Relaxed surfaces of BaGe4O9 (P321)

Miller indices refer to the conventional cell with roughly a = 11.7 Å, c = 4.8 Å. A slab's termination, or an adsorbate's site, needn't be the most stable one. Unless it was free, the lattice is the bulk crystal's, which may come from another functional.

A (11-21) slab (9 Ba, 36 Ge and 81 O atoms), relaxed in r2SCAN with the first 44 atoms held:
126
Lattice="12.5825 0 0 -3.5959 12.0577 0 0 0 26.6951" pbc="T T F"
O 8.176 4.108 11.428
O -0.061 8.127 11.583
Ge -0.278 5.324 11.891
O -2.857 10.486 11.958
O 5.391 9.116 12.167
Ge 7.123 9.557 12.21
O 0.006 3.607 12.262
O 5.728 4.612 12.292
O 2.049 9.61 12.347
O 1.284 5.946 12.354
Ge 1.615 7.795 12.361
Ge 5.511 1.697 12.566
Ge 0 0 12.733
O 1.584 1.053 12.715
O 7.269 11.244 12.66
O 6.098 0.043 12.799
O -1.701 5.856 12.799
O 6.993 2.435 13.1
Ge 7.371 4.263 13.105
O 7.847 6.079 13.063
O 3.231 7.409 13.212
Ge 1.585 10.784 13.546
O -0.141 11.212 13.495
Ge 4.488 8.551 13.592
O 7.884 8.695 13.579
O 11.71 1.393 13.69
O 4.144 1.96 13.674
Ge 2.829 0.774 13.916
Ge -0.067 2.932 13.916
Ba 9.002 0.8 13.956
O 8.976 3.834 13.982
Ba 3.587 4.813 13.971
O 0.783 7.999 14.019
Ba -1.805 8.855 13.956
Ge 10.21 5.043 14.221
Ge 7.241 7.186 14.267
O 4.21 10.098 14.348
O 5.488 7.364 14.443
O -3.04 11.313 14.393
O 1.508 3.096 14.666
O 6.501 4.5 14.753
O -1.11 3.993 14.906
O 9.973 6.519 15.112
O 1.735 10.538 15.267
O -1.17 4.817 7.595
O 7.313 8.061 8.198
O 4.183 6.778 8.367
O 4.122 1.215 8.483
O 10.956 1.585 8.472
O 0.007 7.307 8.541
Ge 11.041 3.352 8.575
O 1.779 5.333 8.817
Ge 0.008 5.512 8.8
Ge 5.75 7.426 8.849
O 8.76 10.55 8.922
O 9.405 3.756 9.149
O 0.615 9.908 9.104
O 5.648 3.639 9.235
Ge 7.192 9.67 9.195
O 5.4 9.083 9.287
Ge 0.322 11.634 9.309
O -0.041 3.61 9.427
Ge 5.496 1.845 9.57
Ge 2.95 6.37 9.61
O 6.394 11.264 9.696
O 7.295 1.654 9.777
Ge -0.197 8.468 9.838
O -1.364 11.747 9.826
O -1.934 8.865 9.867
Ge 10.833 0.709 10.031
O 6.322 6.217 10.019
O 5.382 0.013 10.152
Ge -2.598 10.473 10.205
O -0.94 5.758 10.336
Ge 8.534 2.781 10.358
Ba 1.901 2.427 10.454
Ba 9.033 6.491 10.508
O 2.406 7.758 10.512
Ba 3.703 10.501 10.522
Ge 5.417 4.77 10.578
O 3.691 5.148 10.666
O 7.757 8.898 10.737
O 12.343 0.658 10.906
O 9.681 1.627 11.046
O 4.677 2.25 11.128
O 7.476 0.041 15.648
O 2.593 0.833 15.637
Ge 1.469 7.903 15.639
O 1.675 6.172 15.892
O 3.584 3.411 16.032
O 7.437 6.974 15.955
Ge -3.504 11.964 16.018
Ge 3.496 10.326 16.095
O 7.282 11.851 16.063
O 3.024 8.515 16.223
O 9.562 8.577 16.245
Ge 7.243 4.012 16.342
Ge 1.954 2.534 16.476
O 0.304 1.609 16.554
O 7.953 2.409 16.598
O 0.062 8.508 16.556
Ge 9.091 6.8 16.782
O 5.211 9.862 16.812
O 8.618 4.943 16.959
Ge 7.292 0.745 17.251
O -2.7 10.994 17.252
Ge 4.57 2.863 17.386
O 1.068 3.951 17.374
O 5.814 4.18 17.441
Ge 6.347 11.074 17.393
Ba 10.941 3.519 17.504
O -1.855 6.266 17.549
Ba 0.16 11.317 17.531
O 5.611 1.432 17.605
Ge 1.769 5.585 17.604
Ba 5.305 7.261 17.593
O 2.91 11.107 17.665
Ge 9.189 9.323 17.816
Ge -0.763 7.591 17.886
O 8.965 0.387 18.038
O 3.063 2.068 17.999
O 3.354 5.72 18.182
O 8.46 7.681 18.283
O 7.568 10.189 18.313
O 0.612 6.646 18.525
O -1.628 8.964 18.618

A (20-21) slab (9 Ba, 36 Ge and 81 O atoms), relaxed in r2SCAN with the first 48 atoms held:
126
Lattice="11.6495 0 0 -5.8247 13.8643 0 0 0 26.3617" pbc="T T F"
O 6.033 4.892 11.236
Ge 9.564 4.892 11.236
O 2.808 11.693 11.36
O -1.255 6.404 11.542
Ge 1.093 12.03 11.641
O 1.399 6.223 11.713
Ba 9.716 0.824 11.804
O 5.747 12.292 11.935
O -1.307 13.698 11.922
O 1.337 13.735 11.887
Ge 3.711 10.332 12.044
O 5.795 8.266 12.138
Ge 5.825 1.144 12.163
O 4.528 2.487 12.364
O 7.2 2.388 12.457
Ge 1.043 3.578 12.475
Ge 6.846 4.091 12.59
O 2.541 9.094 12.558
O 8.516 4.698 12.671
O -0.144 8.405 12.729
O 0.593 1.883 12.821
Ge 0 6.523 12.966
Ba 3.868 6.523 12.966
O 0.593 11.162 13.112
O -0.144 4.641 13.203
O -3.134 8.348 13.262
Ge 6.846 8.955 13.343
O 2.541 3.952 13.375
Ge 1.043 9.468 13.457
O -4.449 10.658 13.476
O 4.528 10.559 13.569
O 5.795 4.78 13.794
Ge 5.825 11.902 13.77
Ge 3.711 2.714 13.888
O 5.747 0.754 13.998
O -4.488 13.175 14.045
O 4.518 13.213 14.01
Ba -1.934 12.222 14.129
O 1.399 6.823 14.22
Ge 1.093 1.016 14.291
O -1.255 6.642 14.391
O 2.808 1.353 14.572
Ge -2.085 8.154 14.696
O 6.033 8.154 14.696
O 8.633 1.09 14.82
O -1.255 9.666 15.002
Ge 6.918 1.427 15.101
O 1.399 9.484 15.173
O 2.75 8.276 7.877
O -0.288 9.913 8.039
Ba 4.282 10.788 8.183
O 1.161 2.246 8.332
O 5.263 8.447 8.467
Ge 1.261 8.984 8.517
O 1.128 13.003 8.487
O 5.44 5.653 8.704
Ge 4.063 7.089 8.821
Ge 0.136 11.511 8.827
O 1.86 10.594 8.936
O -1.43 12.489 8.855
O 0.155 4.921 9.129
O 2.741 5.823 9.083
O -5.072 12.792 9.233
Ge 1.183 0.682 9.284
Ge 7.168 0.58 9.448
O 8.705 1.172 9.372
O 0.502 7.735 9.502
Ge 0.208 3.182 9.68
O 2.862 0.711 9.819
Ba 4.021 3.416 9.789
O 8.411 5.071 9.843
Ge 6.79 5.808 9.89
Ge 1.19 6.125 9.945
O 7.214 7.483 10.108
O -0.076 1.398 10.224
O 5.792 1.369 10.156
O 6.995 10.059 10.157
Ge 5.749 8.615 10.339
Ge -2.018 13.168 10.386
O 4.327 7.376 10.513
O 4.506 9.997 10.536
O -0.083 11.294 10.599
Ba -2.035 8.81 10.741
Ge -4.776 11.719 10.734
O -1.207 3.438 10.845
O 1.59 3.524 10.808
O -3.069 11.954 11.125
O -0.026 1.81 15.343
O 4.631 2.93 15.333
O 4.263 5.568 15.397
Ba 9.677 4.272 15.51
O 7.12 3.089 15.583
Ge 5.746 4.407 15.637
O 5.735 11.664 15.619
Ge 3.833 13.714 15.55
O 7.199 5.577 15.801
Ge 1.247 6.858 15.999
O 2.752 12.373 15.962
Ge 6.769 7.246 16.058
O -3.234 7.947 16.062
O -0.484 12 16.068
O 0.611 5.2 16.334
Ge 0.021 9.691 16.489
O 6.646 0.392 16.613
O -3.216 11.727 16.573
Ge 1.132 12.451 16.642
O 2.776 7.212 16.824
O 0.081 7.918 16.782
Ba 4.069 9.882 16.809
O 1.964 2.401 17.031
O 10.266 0.517 17.054
Ge 0.232 1.453 17.108
Ge 4.047 5.881 17.115
Ge -4.925 12.076 17.062
O 5.424 7.32 17.23
O -4.627 13.844 17.341
Ge 1.353 4 17.418
O 5.254 4.505 17.428
O 1.305 10.834 17.399
Ge -1.726 11.74 17.533
O -1.235 10.076 17.735
Ba 4.316 1.712 17.786
O -0.223 3.092 17.847
O 2.735 4.847 18.1
O 5.926 11.112 18.19
O -1.425 13.097 18.481
